Relaxed structures from a DFT study of S on O's site next to interstitial H in Ga2O3 (C2/m); at a 3-fold site of O

They can include metastable forms, forms that only their symmetry keeps from distorting, and reference structures, such as a clean host or a free molecule. Many lattices were held, and may come from another functional. Learned potentials proposed many of the starting structures, and made any amorphous part.

A supercell with the defect (32 Ga, 1 H, 47 O and 1 S atoms, charge +1), relaxed in r2SCAN:
81
Lattice="-7.5171 -1.5199 5.6388 -6.1283 7.5996 -0.0022 -4.7395 -7.5996 -5.6432" pbc="T T T"
O -8.817 -3.044 -5.293
Ga -6.955 -3.061 -4.61
Ga -6.959 -6.081 -4.541
O -5.037 -6.102 -4.257
O -11.172 -1.507 -4.262
Ga -4.022 -4.584 -3.989
Ga -10.158 -3.022 -3.997
Ga -10.14 -0.007 -3.969
O -7.297 -1.529 -3.467
O -7.348 -7.602 -3.397
O -7.324 -4.557 -3.438
O -3.652 -1.584 -2.268
O -9.667 -6.073 -2.207
O -9.657 -3.046 -2.236
O -9.642 -0.008 -2.217
O -9.706 3.04 -2.208
Ga -6.824 -4.568 -1.683
Ga -12.957 -3.042 -1.697
Ga -6.855 -1.53 -1.697
Ga -6.81 1.525 -1.692
Ga -12.947 -0.009 -1.647
O -11.974 -4.566 -1.412
O -5.841 -3.037 -1.392
O -11.949 -1.532 -1.391
O -5.851 -0.018 -1.383
O -11.961 1.519 -1.399
O -5.83 3.039 -1.356
Ga -10.066 -4.569 -1.082
Ga -10.041 -1.529 -1.086
Ga -10.063 1.51 -1.083
Ga -10.009 -7.582 -1.042
Ga -3.977 -3.114 -0.971
Ga -4.003 0.076 -0.927
O -8.147 -4.584 -0.369
O -14.266 -3.038 -0.363
O -8.162 -1.525 -0.377
O -8.152 1.56 -0.389
O -8.189 4.606 -0.391
O -14.279 -0.007 -0.344
O -2.076 -0.009 -0.263
O -10.246 -3.095 0.263
O -16.346 -1.523 0.341
O -4.128 -1.511 0.324
O -10.243 0.045 0.283
O -10.2 -6.074 0.356
O -4.115 1.536 0.399
O -10.222 3.033 0.356
Ga -8.272 -3.144 0.946
Ga -8.302 0.111 0.925
Ga -14.468 -1.522 1.036
Ga -8.331 3.078 1.037
Ga -14.451 1.491 1.054
Ga -8.354 6.099 1.079
O -12.573 -4.603 1.355
O -6.401 -3.055 1.374
O -12.556 -1.501 1.369
O -6.433 0.012 1.374
O -12.54 1.506 1.384
O -6.435 3.068 1.369
Ga -11.638 -3.057 1.471
Ga -5.442 -1.513 1.672
Ga -11.512 -0.004 1.67
Ga -5.457 1.544 1.689
Ga -11.542 3.019 1.68
O -8.691 -4.593 2.21
O -14.84 -0.016 2.198
O -8.698 1.562 2.175
O -8.734 4.58 2.187
S -9.059 -1.529 2.343
H -10.203 -2.991 3.266
O -11.043 3.036 3.439
O -11.082 6.088 3.434
O -11.176 0.007 3.484
Ga -8.245 1.519 3.955
Ga -14.318 3.032 3.979
Ga -8.077 -1.506 4.297
O -7.17 0.061 4.332
O -13.291 4.52 4.338
Ga -11.443 1.541 4.611
Ga -11.386 4.557 4.589
O -9.558 1.49 5.284

A supercell with the defect (32 Ga, 1 H, 47 O and 1 S atoms, charge +1), relaxed in HSE06:
81
Lattice="-7.5171 -1.5199 5.6388 -6.1283 7.5996 -0.0022 -4.7395 -7.5996 -5.6432" pbc="T T T"
O -8.815 -3.046 -5.287
Ga -6.953 -3.061 -4.609
Ga -6.955 -6.08 -4.535
O -5.032 -6.1 -4.257
O -11.166 -1.506 -4.267
Ga -4.029 -4.582 -3.99
Ga -10.163 -3.023 -4.004
Ga -10.146 -0.005 -3.972
O -7.271 -1.53 -3.464
O -7.326 -7.601 -3.392
O -7.3 -4.557 -3.436
O -3.654 -1.585 -2.269
O -9.695 -6.072 -2.207
O -9.683 -3.046 -2.242
O -9.667 -0.007 -2.221
O -9.729 3.037 -2.208
Ga -6.818 -4.566 -1.681
Ga -12.952 -3.042 -1.693
Ga -6.845 -1.529 -1.694
Ga -6.803 1.525 -1.687
Ga -12.943 -0.009 -1.641
O -11.982 -4.566 -1.408
O -5.842 -3.037 -1.387
O -11.955 -1.532 -1.387
O -5.851 -0.018 -1.377
O -11.969 1.519 -1.393
O -5.834 3.039 -1.353
Ga -10.072 -4.567 -1.085
Ga -10.043 -1.53 -1.093
Ga -10.069 1.507 -1.085
Ga -10.015 -7.582 -1.041
Ga -3.976 -3.119 -0.969
Ga -4.005 0.081 -0.919
O -8.148 -4.58 -0.378
O -14.271 -3.037 -0.374
O -8.164 -1.525 -0.39
O -14.284 -0.007 -0.352
O -8.153 1.556 -0.397
O -8.189 4.603 -0.399
O -2.075 -0.009 -0.264
O -10.247 -3.098 0.264
O -4.126 -1.508 0.334
O -10.242 0.049 0.289
O -10.199 -6.076 0.368
O -16.343 -1.523 0.351
O -4.113 1.533 0.409
O -10.218 3.039 0.366
Ga -8.268 -3.15 0.941
Ga -8.301 0.117 0.921
Ga -14.465 -1.523 1.038
Ga -8.327 3.079 1.044
Ga -14.45 1.487 1.059
Ga -8.349 6.101 1.084
O -12.566 -4.598 1.35
O -6.398 -3.054 1.369
O -12.548 -1.505 1.362
O -6.431 0.013 1.371
O -12.534 1.503 1.381
O -6.429 3.066 1.363
Ga -11.636 -3.056 1.469
Ga -5.45 -1.513 1.668
Ga -11.514 -0.007 1.67
Ga -5.463 1.543 1.688
Ga -11.549 3.019 1.675
O -8.666 -4.595 2.212
O -14.813 -0.02 2.202
O -8.675 1.563 2.178
O -8.708 4.582 2.189
S -9.06 -1.531 2.333
H -10.21 -2.991 3.273
O -11.068 3.039 3.434
O -11.108 6.091 3.431
O -11.189 0.005 3.484
Ga -8.239 1.517 3.958
Ga -14.313 3.032 3.981
Ga -8.084 -1.508 4.293
O -7.18 0.055 4.337
O -13.299 4.524 4.342
Ga -11.442 1.543 4.605
Ga -11.392 4.56 4.585
O -9.56 1.493 5.275

A supercell with the defect (32 Ga, 1 H, 47 O and 1 S atoms, charge +1), relaxed in PBEsol:
81
Lattice="-7.5171 -1.5199 5.6388 -6.1283 7.5996 -0.0022 -4.7395 -7.5996 -5.6432" pbc="T T T"
O -8.818 -3.044 -5.295
Ga -6.955 -3.061 -4.607
Ga -6.958 -6.081 -4.536
O -5.035 -6.1 -4.256
O -11.169 -1.508 -4.261
Ga -4.023 -4.582 -3.988
Ga -10.157 -3.024 -3.997
Ga -10.142 -0.007 -3.969
O -7.303 -1.529 -3.466
O -7.355 -7.602 -3.395
O -7.331 -4.557 -3.437
O -3.65 -1.582 -2.267
O -9.661 -6.073 -2.206
O -9.651 -3.046 -2.237
O -9.636 -0.008 -2.218
O -9.7 3.04 -2.209
Ga -6.823 -4.567 -1.683
Ga -12.957 -3.043 -1.697
Ga -6.853 -1.529 -1.698
Ga -6.809 1.526 -1.693
Ga -12.948 -0.01 -1.647
O -11.978 -4.568 -1.413
O -5.842 -3.037 -1.392
O -11.952 -1.533 -1.391
O -5.853 -0.017 -1.382
O -11.965 1.518 -1.398
O -5.832 3.04 -1.358
Ga -10.069 -4.569 -1.086
Ga -10.042 -1.53 -1.091
Ga -10.066 1.51 -1.088
Ga -10.01 -7.583 -1.043
Ga -3.975 -3.114 -0.975
Ga -4.004 0.074 -0.928
O -8.147 -4.583 -0.367
O -14.266 -3.038 -0.362
O -8.16 -1.524 -0.374
O -8.151 1.56 -0.389
O -8.186 4.605 -0.388
O -14.28 -0.005 -0.342
O -2.074 -0.009 -0.259
O -10.248 -3.093 0.26
O -16.347 -1.523 0.34
O -4.128 -1.512 0.325
O -10.243 0.042 0.281
O -10.201 -6.072 0.356
O -4.116 1.535 0.398
O -10.221 3.032 0.355
Ga -8.268 -3.142 0.949
Ga -8.3 0.11 0.923
Ga -14.469 -1.522 1.04
Ga -8.329 3.077 1.042
Ga -14.451 1.491 1.059
Ga -8.351 6.098 1.084
O -12.572 -4.601 1.357
O -6.398 -3.055 1.379
O -12.556 -1.501 1.37
O -6.433 0.01 1.38
O -12.537 1.505 1.387
O -6.432 3.066 1.371
Ga -11.639 -3.055 1.47
Ga -5.441 -1.514 1.673
Ga -11.51 -0.006 1.671
Ga -5.458 1.542 1.691
Ga -11.541 3.018 1.681
O -8.697 -4.591 2.211
O -14.847 -0.016 2.199
O -8.705 1.558 2.174
O -8.74 4.579 2.188
S -9.082 -1.531 2.339
H -10.186 -2.97 3.254
O -11.035 3.036 3.438
O -11.074 6.09 3.433
O -11.165 0.005 3.484
Ga -8.246 1.516 3.953
Ga -14.319 3.033 3.978
Ga -8.082 -1.507 4.292
O -7.174 0.057 4.328
O -13.293 4.522 4.334
Ga -11.442 1.541 4.607
Ga -11.387 4.558 4.585
O -9.557 1.49 5.286

A supercell with the defect (32 Ga, 1 H, 47 O and 1 S atoms, charge +1), relaxed in RPBE:
81
Lattice="-7.5171 -1.5199 5.6388 -6.1283 7.5996 -0.0022 -4.7395 -7.5996 -5.6432" pbc="T T T"
O -8.828 -3.041 -5.305
Ga -6.964 -3.061 -4.599
Ga -6.967 -6.081 -4.531
O -11.177 -1.508 -4.251
O -5.04 -6.102 -4.248
Ga -4.016 -4.583 -3.985
Ga -10.152 -3.022 -3.99
Ga -10.135 -0.007 -3.964
O -7.354 -1.527 -3.461
O -7.399 -7.604 -3.394
O -7.379 -4.557 -3.43
O -3.636 -1.587 -2.274
O -9.606 -6.07 -2.213
O -9.602 -3.045 -2.239
O -9.586 -0.009 -2.223
O -9.653 3.042 -2.214
Ga -6.833 -4.57 -1.685
Ga -12.963 -3.046 -1.703
Ga -6.86 -1.529 -1.701
Ga -12.952 -0.012 -1.653
Ga -6.815 1.527 -1.697
O -11.97 -4.57 -1.426
O -5.842 -3.04 -1.402
O -11.945 -1.535 -1.406
O -5.848 -0.017 -1.396
O -11.957 1.517 -1.415
O -5.826 3.041 -1.367
Ga -9.997 -7.581 -1.053
Ga -10.058 -4.569 -1.092
Ga -10.033 -1.529 -1.092
Ga -10.054 1.51 -1.096
Ga -3.975 -3.117 -0.978
Ga -3.993 0.072 -0.944
O -8.138 -4.584 -0.351
O -8.147 -1.524 -0.357
O -8.141 1.563 -0.376
O -8.181 4.607 -0.377
O -14.251 -3.038 -0.347
O -14.267 -0.004 -0.331
O -2.067 -0.01 -0.262
O -10.211 -6.069 0.343
O -10.253 -3.089 0.254
O -16.359 -1.521 0.325
O -4.138 -1.514 0.312
O -10.253 0.037 0.269
O -10.234 3.024 0.344
O -4.125 1.538 0.387
Ga -8.303 0.103 0.936
Ga -8.273 -3.133 0.965
Ga -14.48 -1.518 1.048
Ga -8.338 3.074 1.046
Ga -14.461 1.498 1.067
Ga -8.361 6.095 1.087
O -12.581 -4.603 1.373
O -6.402 -3.055 1.398
O -12.568 -1.495 1.388
O -6.436 0.012 1.397
O -12.548 1.508 1.402
O -6.44 3.068 1.386
Ga -11.645 -3.052 1.463
Ga -5.432 -1.513 1.678
Ga -11.504 -0.002 1.671
Ga -5.45 1.544 1.695
Ga -11.534 3.018 1.689
O -8.752 -4.584 2.221
O -14.901 -0.011 2.205
O -8.758 1.555 2.179
O -8.79 4.576 2.192
S -9.097 -1.525 2.345
H -10.181 -3.008 3.246
O -10.981 3.034 3.436
O -11.021 6.09 3.428
O -11.128 0.011 3.479
Ga -8.256 1.517 3.948
Ga -14.326 3.033 3.977
Ga -8.074 -1.505 4.286
O -7.161 0.063 4.305
O -13.282 4.521 4.311
Ga -11.436 1.542 4.606
Ga -11.374 4.558 4.577
O -9.546 1.487 5.3
